Relaxed structures from a DFT study of an adlayer of atomic C on Ni/Si-terminated NiSi(010) (axes b < a < c)

They can include metastable forms and reference structures, such as a clean host or a free molecule. Learned potentials proposed many of the starting structures, and made any amorphous part.

A slab (C8Ni40Si40), relaxed in rev-vdW-DF2 with the first 32 atoms held:
88
Lattice="11.2008 0 0 -5.6004 10.3126 0 0 0 22.5" pbc="T T F"
Ni 1.742 0.04 6
Ni 7.342 0.04 6
Si -0.473 0.931 6
Si 5.128 0.931 6
Ni 1.058 2.618 6
Ni 6.659 2.618 6
Si 3.273 3.509 6
Si 8.873 3.509 6
Ni 1.742 5.196 6
Ni 7.343 5.196 6
Si -0.473 6.087 6
Si 5.128 6.087 6
Ni 1.058 7.774 6
Ni 6.659 7.774 6
Si -2.328 8.666 6
Si 3.273 8.666 6
Si 2.328 1.647 7.682
Si 7.928 1.647 7.682
Ni -1.058 2.538 7.682
Ni 4.542 2.538 7.682
Si 0.473 4.225 7.682
Si 6.073 4.225 7.682
Ni -1.742 5.117 7.682
Ni 3.858 5.117 7.682
Si -3.273 6.803 7.682
Si 2.328 6.803 7.682
Ni -1.058 7.695 7.682
Ni 4.542 7.695 7.682
Si 0.473 9.382 7.682
Si 6.073 9.382 7.682
Ni -1.742 10.273 7.682
Ni 3.858 10.273 7.682
Ni 1.731 0.052 9.357
Ni 7.331 0.052 9.357
Si -0.472 0.927 9.352
Si 5.128 0.927 9.352
Ni 1.072 2.631 9.358
Ni 6.672 2.631 9.358
Si 3.273 3.512 9.352
Si 8.874 3.512 9.352
Ni 1.73 5.208 9.357
Ni 7.331 5.208 9.357
Si -0.473 6.084 9.352
Si 5.128 6.084 9.352
Ni 1.071 7.787 9.358
Ni 6.672 7.787 9.358
Si -2.326 8.668 9.352
Si 3.274 8.668 9.352
Si 2.366 1.671 11.031
Si 7.967 1.671 11.031
Ni -1.04 2.499 10.981
Ni 4.56 2.499 10.98
Si 0.434 4.258 11.033
Si 6.035 4.257 11.033
Ni -1.756 5.078 10.995
Ni 3.844 5.078 10.994
Si -3.234 6.828 11.032
Si 2.366 6.828 11.032
Ni -1.04 7.656 10.982
Ni 4.559 7.655 10.981
Si 0.435 9.413 11.033
Si 6.035 9.413 11.033
Ni -1.756 10.234 10.995
Ni 3.844 10.234 10.994
Ni 1.686 0.066 12.628
Ni 7.286 0.067 12.628
Ni 1.113 2.648 12.613
Ni 6.714 2.648 12.612
Ni 1.685 5.223 12.627
Ni 7.286 5.223 12.627
Ni 1.114 7.804 12.614
Ni 6.714 7.804 12.614
Si 5.142 0.631 13.015
Si 10.742 0.63 13.013
C -0.706 2.429 13.049
C 4.894 2.429 13.048
Si 3.264 3.215 12.989
Si 8.865 3.215 12.989
Si -0.459 5.787 13.014
Si 5.141 5.787 13.014
C 4.895 7.585 13.049
Si -2.335 8.371 12.99
Si 3.265 8.371 12.99
C -2.095 5.012 13.072
C 3.506 5.011 13.072
C -0.705 7.586 13.05
C -2.094 10.168 13.072
C 3.506 10.168 13.072

A slab (C8Ni40Si40), relaxed in rev-vdW-DF2 with the first 32 atoms held:
88
Lattice="11.2008 0 0 -5.6004 10.3126 0 0 0 22.5" pbc="T T F"
Ni 1.742 0.04 6
Ni 7.342 0.04 6
Si -0.473 0.931 6
Si 5.128 0.931 6
Ni 1.058 2.618 6
Ni 6.659 2.618 6
Si 3.273 3.509 6
Si 8.873 3.509 6
Ni 1.742 5.196 6
Ni 7.343 5.196 6
Si -0.473 6.087 6
Si 5.128 6.087 6
Ni 1.058 7.774 6
Ni 6.659 7.774 6
Si -2.328 8.666 6
Si 3.273 8.666 6
Si 2.328 1.647 7.682
Si 7.928 1.647 7.682
Ni -1.058 2.538 7.682
Ni 4.542 2.538 7.682
Si 0.473 4.225 7.682
Si 6.073 4.225 7.682
Ni -1.742 5.117 7.682
Ni 3.858 5.117 7.682
Si -3.273 6.803 7.682
Si 2.328 6.803 7.682
Ni -1.058 7.695 7.682
Ni 4.542 7.695 7.682
Si 0.473 9.382 7.682
Si 6.073 9.382 7.682
Ni -1.742 10.273 7.682
Ni 3.858 10.273 7.682
Ni 7.33 0.029 9.347
Si -0.437 0.911 9.318
Ni 1.073 2.631 9.34
Ni 6.65 2.638 9.332
Si 8.832 3.544 9.307
Ni 1.735 0.049 9.384
Si 5.119 0.933 9.359
Si 3.299 3.525 9.379
Ni 1.743 5.21 9.376
Ni 7.316 5.231 9.36
Si -0.486 6.085 9.369
Si 5.12 6.095 9.373
Ni 1.075 7.778 9.362
Ni 6.682 7.795 9.379
Si -2.322 8.652 9.368
Si 3.28 8.657 9.355
Ni -1.089 2.496 10.874
Si 7.93 1.637 10.967
Si 2.365 1.708 11.012
Ni 4.576 2.505 11.015
Si 0.413 4.209 10.968
Ni -1.757 5.052 11.03
Ni 3.866 5.084 11.043
Ni -1.044 7.636 11.015
Ni 4.579 7.684 10.997
Si 0.431 9.397 11.036
Ni -1.764 10.231 10.988
Ni 3.863 10.254 10.954
Si 6.063 4.266 11.066
Si -3.247 6.805 11.067
Si 2.387 6.849 11.051
Si -5.109 9.446 11.125
Ni 7.283 0.087 12.609
Ni 6.755 2.626 12.594
Ni 1.692 5.179 12.56
Ni 1.142 7.831 12.631
Ni 6.722 7.823 12.647
Ni 7.34 5.172 12.696
Ni 1.664 0.257 12.767
Si 10.66 0.929 12.782
C 1.862 2.263 12.773
Si 8.901 3.162 12.755
Si 5.13 0.597 13.009
Ni 0.176 3.105 13.026
Si -0.408 5.784 13.048
Si 5.125 5.821 13.04
Si -2.325 8.34 13.034
Si 3.3 8.518 13.004
C 9.125 0.02 13.072
C 4.986 2.385 13.105
Si 3.407 3.213 13.122
C -0.677 7.576 13.11
C 4.887 7.63 13.055
C -2.102 10.133 13.055
C -1.984 4.892 13.192
C 3.488 5.008 13.165

A slab (C8Ni40Si40), relaxed in rev-vdW-DF2 with the first 32 atoms held:
88
Lattice="11.2008 0 0 -5.6004 10.3126 0 0 0 22.5" pbc="T T F"
Ni 1.742 0.04 6
Ni 7.342 0.04 6
Si -0.473 0.931 6
Si 5.128 0.931 6
Ni 1.058 2.618 6
Ni 6.659 2.618 6
Si 3.273 3.509 6
Si 8.873 3.509 6
Ni 1.742 5.196 6
Ni 7.343 5.196 6
Si -0.473 6.087 6
Si 5.128 6.087 6
Ni 1.058 7.774 6
Ni 6.659 7.774 6
Si -2.328 8.666 6
Si 3.273 8.666 6
Si 2.328 1.647 7.682
Si 7.928 1.647 7.682
Ni -1.058 2.538 7.682
Ni 4.542 2.538 7.682
Si 0.473 4.225 7.682
Si 6.073 4.225 7.682
Ni -1.742 5.117 7.682
Ni 3.858 5.117 7.682
Si -3.273 6.803 7.682
Si 2.328 6.803 7.682
Ni -1.058 7.695 7.682
Ni 4.542 7.695 7.682
Si 0.473 9.382 7.682
Si 6.073 9.382 7.682
Ni -1.742 10.273 7.682
Ni 3.858 10.273 7.682
Ni 7.329 0.03 9.346
Si -0.438 0.91 9.318
Ni 1.072 2.631 9.339
Ni 6.649 2.638 9.331
Si 8.83 3.544 9.306
Ni 1.735 0.05 9.385
Si 5.117 0.934 9.36
Si 3.299 3.525 9.379
Ni 1.743 5.211 9.377
Ni 7.316 5.232 9.36
Si -0.486 6.085 9.369
Si 5.119 6.096 9.374
Ni 1.075 7.778 9.362
Ni 6.681 7.796 9.38
Si -2.323 8.654 9.367
Si 3.28 8.658 9.355
Ni -1.093 2.496 10.872
Si 7.927 1.637 10.967
Si 2.362 1.708 11.013
Ni 4.573 2.507 11.017
Si 0.413 4.208 10.966
Ni -1.758 5.051 11.03
Ni 3.865 5.085 11.044
Ni -1.045 7.637 11.014
Ni 4.577 7.686 10.997
Si 0.43 9.398 11.035
Ni -1.765 10.232 10.989
Ni 3.861 10.256 10.954
Si 6.062 4.265 11.064
Si -3.246 6.806 11.068
Si 2.386 6.851 11.051
Si -5.111 9.448 11.126
Ni 7.282 0.087 12.609
Ni 6.75 2.626 12.596
Ni 1.691 5.181 12.558
Ni 1.14 7.832 12.631
Ni 6.719 7.824 12.647
Ni 7.338 5.174 12.694
Ni 1.66 0.259 12.771
Si 10.659 0.932 12.782
C 1.855 2.268 12.772
Si 8.896 3.162 12.755
Si 5.128 0.598 13.009
Ni 0.167 3.114 13.025
Si -0.409 5.783 13.046
Si 5.123 5.823 13.04
Si -2.327 8.34 13.033
Si 3.297 8.521 13.004
C 9.124 0.023 13.073
C 4.981 2.386 13.11
Si 3.402 3.214 13.125
C -0.679 7.575 13.108
C 4.884 7.633 13.056
C -2.104 10.132 13.056
C -1.986 4.892 13.191
C 3.487 5.009 13.165

A slab (C10Ni40Si40), relaxed in rev-vdW-DF2 with the first 32 atoms held:
90
Lattice="11.2008 0 0 -5.6004 10.3126 0 0 0 22.5" pbc="T T F"
Ni 1.742 0.04 6
Ni 7.342 0.04 6
Si -0.473 0.931 6
Si 5.128 0.931 6
Ni 1.058 2.618 6
Ni 6.659 2.618 6
Si 3.273 3.509 6
Si 8.873 3.509 6
Ni 1.742 5.196 6
Ni 7.343 5.196 6
Si -0.473 6.087 6
Si 5.128 6.087 6
Ni 1.058 7.774 6
Ni 6.659 7.774 6
Si -2.328 8.666 6
Si 3.273 8.666 6
Si 2.328 1.647 7.682
Si 7.928 1.647 7.682
Ni -1.058 2.538 7.682
Ni 4.542 2.538 7.682
Si 0.473 4.225 7.682
Si 6.073 4.225 7.682
Ni -1.742 5.117 7.682
Ni 3.858 5.117 7.682
Si -3.273 6.803 7.682
Si 2.328 6.803 7.682
Ni -1.058 7.695 7.682
Ni 4.542 7.695 7.682
Si 0.473 9.382 7.682
Si 6.073 9.382 7.682
Ni -1.742 10.273 7.682
Ni 3.858 10.273 7.682
Ni 7.344 0.021 9.334
Si -0.398 0.914 9.28
Si 8.818 3.575 9.3
Ni 1.774 0.073 9.354
Si 5.135 0.95 9.374
Ni 1.112 2.647 9.376
Ni 6.663 2.669 9.385
Si 3.333 3.541 9.405
Ni 1.736 5.199 9.359
Ni 7.3 5.245 9.367
Si -0.486 6.067 9.378
Si 5.059 6.1 9.426
Ni 1.064 7.754 9.382
Ni 6.643 7.785 9.361
Si 3.258 8.618 9.364
Si -2.322 8.672 9.368
Ni -1.083 2.512 10.78
Si 7.975 1.617 10.916
Ni 3.896 10.236 10.862
Si 2.459 1.727 11.026
Ni 4.674 2.544 11.03
Si 0.419 4.23 11.018
Ni -1.757 5.059 11.019
Si -3.28 6.82 11.002
Ni -1.07 7.638 11.012
Si -5.117 9.437 10.996
Si 0.468 9.387 10.995
Ni -1.723 10.239 11.008
Si 6.101 4.349 11.121
Ni 3.811 5.063 11.111
Si 2.263 6.777 11.138
Ni 4.478 7.669 11.061
Ni 6.596 7.925 12.572
Ni 0.548 2.566 12.701
Ni 1.622 5.09 12.68
Ni 0.978 7.8 12.738
Ni 1.671 0.29 12.77
Si 10.671 0.639 12.802
C 6.437 5.27 12.793
C 0.884 9.789 12.785
C 8.962 0.028 12.91
C 2.311 2.104 12.935
Si 9.289 2.789 12.877
Si 5.086 0.591 13.034
Si -2.431 8.424 13.014
Si 3.113 8.544 12.999
Ni 7.491 1.171 13.078
Si -0.508 5.598 13.082
C -0.934 7.374 13.064
C 5.555 2.369 13.172
Si 3.839 3.11 13.191
C -2.054 4.551 13.166
Si 4.799 5.984 13.173
Ni -3.132 6.059 13.19
C 4.74 7.759 13.157
C -2.141 10.185 13.181
Ni 7.119 3.586 13.27
C 3.421 4.85 13.26

A slab (C10Ni40Si40), relaxed in rev-vdW-DF2 with the first 32 atoms held:
90
Lattice="11.2008 0 0 -5.6004 10.3126 0 0 0 22.5" pbc="T T F"
Ni 1.742 0.04 6
Ni 7.342 0.04 6
Si -0.473 0.931 6
Si 5.128 0.931 6
Ni 1.058 2.618 6
Ni 6.659 2.618 6
Si 3.273 3.509 6
Si 8.873 3.509 6
Ni 1.742 5.196 6
Ni 7.343 5.196 6
Si -0.473 6.087 6
Si 5.128 6.087 6
Ni 1.058 7.774 6
Ni 6.659 7.774 6
Si -2.328 8.666 6
Si 3.273 8.666 6
Si 2.328 1.647 7.682
Si 7.928 1.647 7.682
Ni -1.058 2.538 7.682
Ni 4.542 2.538 7.682
Si 0.473 4.225 7.682
Si 6.073 4.225 7.682
Ni -1.742 5.117 7.682
Ni 3.858 5.117 7.682
Si -3.273 6.803 7.682
Si 2.328 6.803 7.682
Ni -1.058 7.695 7.682
Ni 4.542 7.695 7.682
Si 0.473 9.382 7.682
Si 6.073 9.382 7.682
Ni -1.742 10.273 7.682
Ni 3.858 10.273 7.682
Si -0.466 0.922 9.349
Ni 1.058 2.623 9.328
Ni 6.642 2.616 9.347
Si 8.825 3.508 9.311
Ni 7.349 5.236 9.315
Si 5.141 6.133 9.343
Ni 7.307 0.035 9.391
Ni 1.733 0.065 9.414
Si 5.097 0.905 9.388
Si 3.302 3.519 9.374
Ni 1.747 5.2 9.383
Si -0.466 6.083 9.362
Ni 1.073 7.777 9.372
Ni 6.689 7.828 9.385
Si -2.306 8.674 9.395
Si 3.267 8.676 9.357
Ni -1.182 2.477 10.946
Si 2.39 1.758 11.007
Ni 4.607 2.507 10.993
Si 0.396 4.147 10.951
Si 6.07 4.349 10.955
Ni -1.745 5.031 10.978
Ni 3.895 5.097 10.988
Si -3.243 6.811 10.998
Si 2.377 6.823 11.05
Ni -1.021 7.61 11.031
Ni 4.551 7.688 10.953
Ni -1.79 10.225 11.036
Ni 3.859 10.257 10.977
Si 7.851 1.581 11.056
Si 0.437 9.374 11.053
Si 6.071 9.443 11.13
Ni 6.62 2.866 12.493
Ni 1.789 5.033 12.505
C 2.011 2.532 12.727
Ni 7.415 5.18 12.667
Ni 1.206 7.746 12.734
C -3.635 7.084 12.833
Ni 1.505 0.694 12.925
Si 10.511 0.891 12.889
C 0.754 9.655 12.902
Ni 0.214 2.97 13.034
Si 8.811 3.046 12.989
Si -0.308 5.634 13.024
Si 5.243 5.87 12.983
C 5.044 7.678 13.003
Si 3.357 8.425 12.971
Si 3.678 3.178 13.133
C -1.928 4.807 13.059
C 3.669 4.965 13.082
Si -2.167 8.106 13.104
C 3.382 10.24 13.081
Si 4.729 0.262 13.194
C 5.093 2.021 13.176
Ni -4.591 8.689 13.2
C -2.566 9.863 13.241
Ni 7.4 0.842 13.323
C -0.542 7.412 13.253

A slab (C12Ni40Si40), relaxed in rev-vdW-DF2 with the first 32 atoms held:
92
Lattice="11.2008 0 0 -5.6004 10.3126 0 0 0 22.5" pbc="T T F"
Ni 1.742 0.04 6
Ni 7.342 0.04 6
Si -0.473 0.931 6
Si 5.128 0.931 6
Ni 1.058 2.618 6
Ni 6.659 2.618 6
Si 3.273 3.509 6
Si 8.873 3.509 6
Ni 1.742 5.196 6
Ni 7.343 5.196 6
Si -0.473 6.087 6
Si 5.128 6.087 6
Ni 1.058 7.774 6
Ni 6.659 7.774 6
Si -2.328 8.666 6
Si 3.273 8.666 6
Si 2.328 1.647 7.682
Si 7.928 1.647 7.682
Ni -1.058 2.538 7.682
Ni 4.542 2.538 7.682
Si 0.473 4.225 7.682
Si 6.073 4.225 7.682
Ni -1.742 5.117 7.682
Ni 3.858 5.117 7.682
Si -3.273 6.803 7.682
Si 2.328 6.803 7.682
Ni -1.058 7.695 7.682
Ni 4.542 7.695 7.682
Si 0.473 9.382 7.682
Si 6.073 9.382 7.682
Ni -1.742 10.273 7.682
Ni 3.858 10.273 7.682
Ni 0.997 2.621 9.246
Si -0.413 6.106 9.296
Si -2.341 8.66 9.343
Ni 1.7 0.044 9.35
Ni 7.349 0.044 9.377
Si 5.123 0.942 9.358
Si 10.689 0.912 9.389
Ni 6.659 2.633 9.389
Si 8.859 3.478 9.357
Si 3.288 3.582 9.355
Ni 7.359 5.208 9.371
Si 5.121 6.13 9.377
Ni 1.112 7.818 9.392
Ni 6.71 7.786 9.405
Si 3.351 8.721 9.418
Ni 1.697 5.215 9.505
Si 2.366 1.762 10.825
Ni -1.574 5.041 10.897
Ni -0.988 7.665 10.885
Ni -1.837 10.254 10.922
Ni -1.166 2.457 11.026
Ni 4.542 2.523 10.981
Si 6.025 4.282 10.97
Ni 3.828 5.141 11.026
Si -3.13 6.734 10.997
Si 2.403 6.906 11.042
Ni 4.644 7.695 11.036
Si 0.38 9.474 11.008
Si 7.858 1.575 11.085
Ni 3.951 10.248 11.143
Si 0.639 3.938 11.165
Si -4.995 9.378 11.156
C 1.697 2.628 12.394
Ni 1.859 0.486 12.608
Ni 6.512 2.754 12.732
C 2.307 7.732 12.735
C 0.593 10.237 12.708
Si -0.264 0.885 12.824
C 6.365 4.662 12.796
C -3.245 6.865 12.841
Si 3.24 3.464 12.944
Si -0.573 5.372 12.982
Si 4.513 0.584 13.107
C 4.662 2.381 13.13
Si 4.99 5.846 13.065
C 5.382 7.602 13.125
Si -1.722 7.909 13.114
Si 8.811 2.653 13.199
Ni 0.004 3.062 13.23
Ni 8.152 4.971 13.177
C 3.268 5.241 13.219
Ni -4.173 8.503 13.194
Si 3.879 8.605 13.176
Ni 7.785 0.672 13.254
C -2.401 9.611 13.295
C 9.504 0.046 13.495
Ni 1.655 6.23 13.528
Ni 0.857 8.543 13.453
C -0.203 7.018 13.717
C -1.496 4.079 13.924

A slab (C12Ni40Si40), relaxed in rev-vdW-DF2 with the first 32 atoms held:
92
Lattice="11.2008 0 0 -5.6004 10.3126 0 0 0 22.5" pbc="T T F"
Ni 1.742 0.04 6
Ni 7.342 0.04 6
Si -0.473 0.931 6
Si 5.128 0.931 6
Ni 1.058 2.618 6
Ni 6.659 2.618 6
Si 3.273 3.509 6
Si 8.873 3.509 6
Ni 1.742 5.196 6
Ni 7.343 5.196 6
Si -0.473 6.087 6
Si 5.128 6.087 6
Ni 1.058 7.774 6
Ni 6.659 7.774 6
Si -2.328 8.666 6
Si 3.273 8.666 6
Si 2.328 1.647 7.682
Si 7.928 1.647 7.682
Ni -1.058 2.538 7.682
Ni 4.542 2.538 7.682
Si 0.473 4.225 7.682
Si 6.073 4.225 7.682
Ni -1.742 5.117 7.682
Ni 3.858 5.117 7.682
Si -3.273 6.803 7.682
Si 2.328 6.803 7.682
Ni -1.058 7.695 7.682
Ni 4.542 7.695 7.682
Si 0.473 9.382 7.682
Si 6.073 9.382 7.682
Ni -1.742 10.273 7.682
Ni 3.858 10.273 7.682
Ni 1.055 2.625 9.33
Si 8.842 3.471 9.349
Ni 7.35 5.212 9.325
Si -0.423 6.104 9.31
Ni 1.703 0.07 9.417
Ni 7.33 0.059 9.376
Si -0.507 0.945 9.396
Si 5.109 0.921 9.382
Ni 6.646 2.622 9.352
Si 3.31 3.506 9.383
Ni 1.748 5.196 9.392
Si 5.134 6.128 9.358
Ni 1.091 7.805 9.383
Ni 6.674 7.822 9.373
Si -2.343 8.678 9.366
Si 3.301 8.716 9.377
Si 6.068 4.273 10.941
Ni -1.672 5.072 10.851
Si -3.207 6.755 10.944
Ni -1.024 7.65 10.939
Si 2.367 1.751 11.001
Ni -1.182 2.481 11.034
Ni 4.606 2.475 11.042
Si 0.44 4.129 11.016
Ni 3.877 5.09 10.987
Si 2.373 6.863 10.993
Ni 4.577 7.705 10.968
Si 0.423 9.385 10.992
Ni -1.801 10.24 11.009
Si 7.845 1.621 11.088
Ni 3.855 10.258 11.069
Si -5.114 9.455 11.162
Ni 1.792 5.18 12.559
C 1.921 2.549 12.681
Ni 6.699 2.869 12.715
C 6.538 4.742 12.725
C -3.413 6.975 12.763
C 0.703 9.92 12.757
Si -0.409 5.596 12.885
C 2.102 7.15 12.859
Ni 1.494 0.695 12.955
Si 10.513 0.793 12.993
Si 5.161 5.861 12.986
Si -2.045 8.153 13.002
Si 4.661 0.463 13.145
Si 3.53 3.274 13.121
C 3.581 5.049 13.109
Ni 8.297 5.134 13.104
C 5.287 7.625 13.05
Si 3.602 8.256 13.081
C 4.976 2.223 13.232
Ni 0.14 2.981 13.176
C -0.452 7.387 13.211
Ni -4.36 8.629 13.174
C -2.547 9.88 13.228
C 3.498 10.017 13.232
Ni 7.605 0.78 13.328
Si 8.916 2.773 13.354
Ni 1.003 8.365 13.704
C -1.299 4.241 13.756

A slab (C13Ni40Si40), relaxed in rev-vdW-DF2 with the first 32 atoms held:
93
Lattice="11.2008 0 0 -5.6004 10.3126 0 0 0 22.5" pbc="T T F"
Ni 1.742 0.04 6
Ni 7.342 0.04 6
Si -0.473 0.931 6
Si 5.128 0.931 6
Ni 1.058 2.618 6
Ni 6.659 2.618 6
Si 3.273 3.509 6
Si 8.873 3.509 6
Ni 1.742 5.196 6
Ni 7.343 5.196 6
Si -0.473 6.087 6
Si 5.128 6.087 6
Ni 1.058 7.774 6
Ni 6.659 7.774 6
Si -2.328 8.666 6
Si 3.273 8.666 6
Si 2.328 1.647 7.682
Si 7.928 1.647 7.682
Ni -1.058 2.538 7.682
Ni 4.542 2.538 7.682
Si 0.473 4.225 7.682
Si 6.073 4.225 7.682
Ni -1.742 5.117 7.682
Ni 3.858 5.117 7.682
Si -3.273 6.803 7.682
Si 2.328 6.803 7.682
Ni -1.058 7.695 7.682
Ni 4.542 7.695 7.682
Si 0.473 9.382 7.682
Si 6.073 9.382 7.682
Ni -1.742 10.273 7.682
Ni 3.858 10.273 7.682
Ni 1.052 2.642 9.335
Ni 6.637 2.619 9.349
Si 8.832 3.51 9.338
Ni 7.337 5.218 9.334
Si -0.413 6.072 9.313
Si -2.367 8.701 9.321
Ni 7.332 0.041 9.414
Ni 1.718 0.077 9.379
Si -0.473 0.912 9.36
Si 5.117 0.903 9.377
Si 3.289 3.512 9.36
Ni 1.739 5.218 9.421
Si 5.126 6.12 9.374
Ni 1.11 7.809 9.392
Ni 6.673 7.817 9.381
Si 3.336 8.695 9.399
Ni -1.061 7.677 10.797
Ni -1.11 2.477 10.909
Ni -1.667 5.069 10.898
Si -3.202 6.751 10.946
Si 7.907 1.694 11.033
Si 2.331 1.778 10.991
Ni 4.591 2.455 11.015
Si 6.067 4.242 10.956
Ni 3.854 5.066 10.97
Si 2.435 6.896 11.016
Ni 4.624 7.672 11.034
Ni -1.803 10.256 11.002
Si 0.481 4.13 11.105
Si -5.047 9.378 11.126
Si 0.423 9.387 11.059
Ni 3.888 10.238 11.053
Ni 1.751 0.368 12.675
C 1.809 2.35 12.739
C 6.509 4.635 12.734
Ni 1.716 5.456 12.711
C -0.86 2.174 12.8
C -3.358 6.866 12.783
Ni 6.673 2.753 12.907
C 2.158 7.228 12.912
C 0.528 9.493 12.93
Ni 7.553 0.477 12.97
Si -0.606 5.574 13.009
Si 5.096 5.708 13.035
Ni 0.358 7.58 12.995
Si -1.865 7.932 12.989
Si 10.781 0.451 13.056
C 4.883 2.051 13.056
Si 3.426 3.123 13.079
C 3.491 4.903 13.071
C 5.289 7.472 13.15
C 3.569 9.932 13.104
Si 4.636 0.251 13.215
Ni 8.259 5.042 13.207
Si 3.646 8.175 13.242
Ni 0.41 3.45 13.347
Ni -4.318 8.445 13.254
C -2.507 9.584 13.388
Si 9.071 2.907 13.875
C 7.648 1.803 14.141
C -1.317 4.466 14.229

A slab (C13Ni40Si40), relaxed in rev-vdW-DF2 with the first 32 atoms held:
93
Lattice="11.2008 0 0 -5.6004 10.3126 0 0 0 22.5" pbc="T T F"
Ni 1.742 0.04 6
Ni 7.342 0.04 6
Si -0.473 0.931 6
Si 5.128 0.931 6
Ni 1.058 2.618 6
Ni 6.659 2.618 6
Si 3.273 3.509 6
Si 8.873 3.509 6
Ni 1.742 5.196 6
Ni 7.343 5.196 6
Si -0.473 6.087 6
Si 5.128 6.087 6
Ni 1.058 7.774 6
Ni 6.659 7.774 6
Si -2.328 8.666 6
Si 3.273 8.666 6
Si 2.328 1.647 7.682
Si 7.928 1.647 7.682
Ni -1.058 2.538 7.682
Ni 4.542 2.538 7.682
Si 0.473 4.225 7.682
Si 6.073 4.225 7.682
Ni -1.742 5.117 7.682
Ni 3.858 5.117 7.682
Si -3.273 6.803 7.682
Si 2.328 6.803 7.682
Ni -1.058 7.695 7.682
Ni 4.542 7.695 7.682
Si 0.473 9.382 7.682
Si 6.073 9.382 7.682
Ni -1.742 10.273 7.682
Ni 3.858 10.273 7.682
Ni 7.341 5.185 9.318
Si -0.406 6.059 9.304
Ni 6.625 7.795 9.319
Si -2.373 8.709 9.304
Ni 1.704 0.069 9.365
Ni 7.343 0.072 9.379
Si 5.13 0.92 9.379
Si -0.51 0.985 9.401
Ni 1.08 2.638 9.4
Ni 6.674 2.635 9.371
Si 3.294 3.49 9.391
Si 8.926 3.555 9.433
Ni 1.745 5.195 9.407
Si 5.088 6.075 9.389
Ni 1.091 7.804 9.351
Si 3.306 8.697 9.385
Ni -1.068 7.658 10.821
Si -3.269 6.743 10.867
Si 2.357 1.621 11.021
Si 7.97 1.729 11.028
Ni 4.586 2.438 11.029
Si 6.035 4.262 10.984
Ni 3.812 5.035 11.04
Ni -1.604 5.187 11.037
Si 2.38 6.861 10.997
Ni 4.559 7.64 11.016
Si 0.471 9.358 10.985
Si 6.042 9.408 11.03
Ni -1.739 10.19 11.021
Ni 3.848 10.245 11.041
Ni -1.055 2.547 11.066
Si 0.525 4.215 11.149
Ni 6.669 7.653 12.43
C -1.382 6.689 12.523
Ni -3.895 10.249 12.715
C 6.487 4.784 12.757
C 2.069 7.372 12.827
C 0.764 9.474 12.811
C 1.993 1.865 12.862
Ni 6.847 2.902 12.881
Ni 1.686 5.562 12.872
Si -2.487 8.156 12.854
Ni 7.636 0.616 13.028
Si 10.828 0.635 12.982
Ni 0.289 7.642 13.002
C 5.143 2.073 13.053
C -0.605 2.413 13.07
Ni 8.161 5.587 13.116
C 3.653 10.073 13.114
Si 4.971 0.277 13.175
Si 3.527 2.866 13.162
C 3.319 4.641 13.18
Si 4.885 5.571 13.163
C 5.009 7.34 13.188
Si 3.548 8.315 13.173
Ni 0.976 3.389 13.25
C -2.204 9.824 13.407
Si -0.422 5.459 13.61
Si 9.213 3.17 13.994
C 7.816 2.004 14.129
C -1.869 4.873 14.504

A slab (C13Ni40Si40), relaxed in rev-vdW-DF2 with the first 32 atoms held:
93
Lattice="11.2008 0 0 -5.6004 10.3126 0 0 0 22.5" pbc="T T F"
Ni 1.742 0.04 6
Ni 7.342 0.04 6
Si -0.473 0.931 6
Si 5.128 0.931 6
Ni 1.058 2.618 6
Ni 6.659 2.618 6
Si 3.273 3.509 6
Si 8.873 3.509 6
Ni 1.742 5.196 6
Ni 7.343 5.196 6
Si -0.473 6.087 6
Si 5.128 6.087 6
Ni 1.058 7.774 6
Ni 6.659 7.774 6
Si -2.328 8.666 6
Si 3.273 8.666 6
Si 2.328 1.647 7.682
Si 7.928 1.647 7.682
Ni -1.058 2.538 7.682
Ni 4.542 2.538 7.682
Si 0.473 4.225 7.682
Si 6.073 4.225 7.682
Ni -1.742 5.117 7.682
Ni 3.858 5.117 7.682
Si -3.273 6.803 7.682
Si 2.328 6.803 7.682
Ni -1.058 7.695 7.682
Ni 4.542 7.695 7.682
Si 0.473 9.382 7.682
Si 6.073 9.382 7.682
Ni -1.742 10.273 7.682
Ni 3.858 10.273 7.682
Ni 1.024 2.619 9.285
Si -0.391 6.114 9.276
Si -2.377 8.675 9.314
Ni 1.688 0.053 9.361
Ni 7.353 0.059 9.373
Si 5.129 0.932 9.362
Si 10.672 0.938 9.427
Ni 6.666 2.619 9.402
Si 8.85 3.457 9.367
Si 3.307 3.561 9.373
Ni 1.748 5.239 9.417
Ni 7.336 5.195 9.358
Si 5.114 6.107 9.386
Ni 1.122 7.829 9.391
Ni 6.663 7.793 9.375
Si 3.363 8.734 9.445
Ni -1.665 5.096 10.82
Ni -1.034 7.666 10.822
Si 2.368 1.75 10.863
Si 0.44 4.153 10.944
Si -3.19 6.786 10.937
Ni -1.825 10.239 10.925
Ni -1.143 2.505 11.046
Ni 4.587 2.48 11.008
Si 6.014 4.266 10.986
Ni 3.816 5.123 11.028
Si 0.388 9.417 10.954
Si 7.901 1.613 11.121
Si 2.383 6.9 11.052
Ni 4.64 7.666 11.052
Si -5.023 9.359 11.146
Ni 3.949 10.254 11.201
Ni 1.843 0.363 12.623
C 1.914 2.278 12.603
C 0.621 10.004 12.69
C 6.29 4.648 12.821
C -3.293 6.933 12.782
C 2.296 7.647 12.788
Si -0.733 5.395 12.928
Ni 6.692 2.801 12.975
Si 3.375 3.303 12.982
Ni 8.081 5.047 12.976
Si 4.61 0.514 13.09
Si -0.206 0.886 13.051
C 4.848 2.307 13.137
C -0.542 2.646 13.053
Ni 0.926 3.806 13.105
Si 4.878 5.765 13.101
Si -1.757 7.934 13.056
C 3.155 5.086 13.192
C 5.341 7.496 13.197
Si 3.866 8.51 13.179
Ni 7.771 0.58 13.267
Ni -4.257 8.456 13.256
C -2.361 9.622 13.308
C 3.904 10.262 13.37
Ni 1.523 6.119 13.461
C -0.261 7.04 13.624
Ni 0.935 8.469 13.64
Si 9.075 3.243 13.661
C 7.827 2.035 14.258
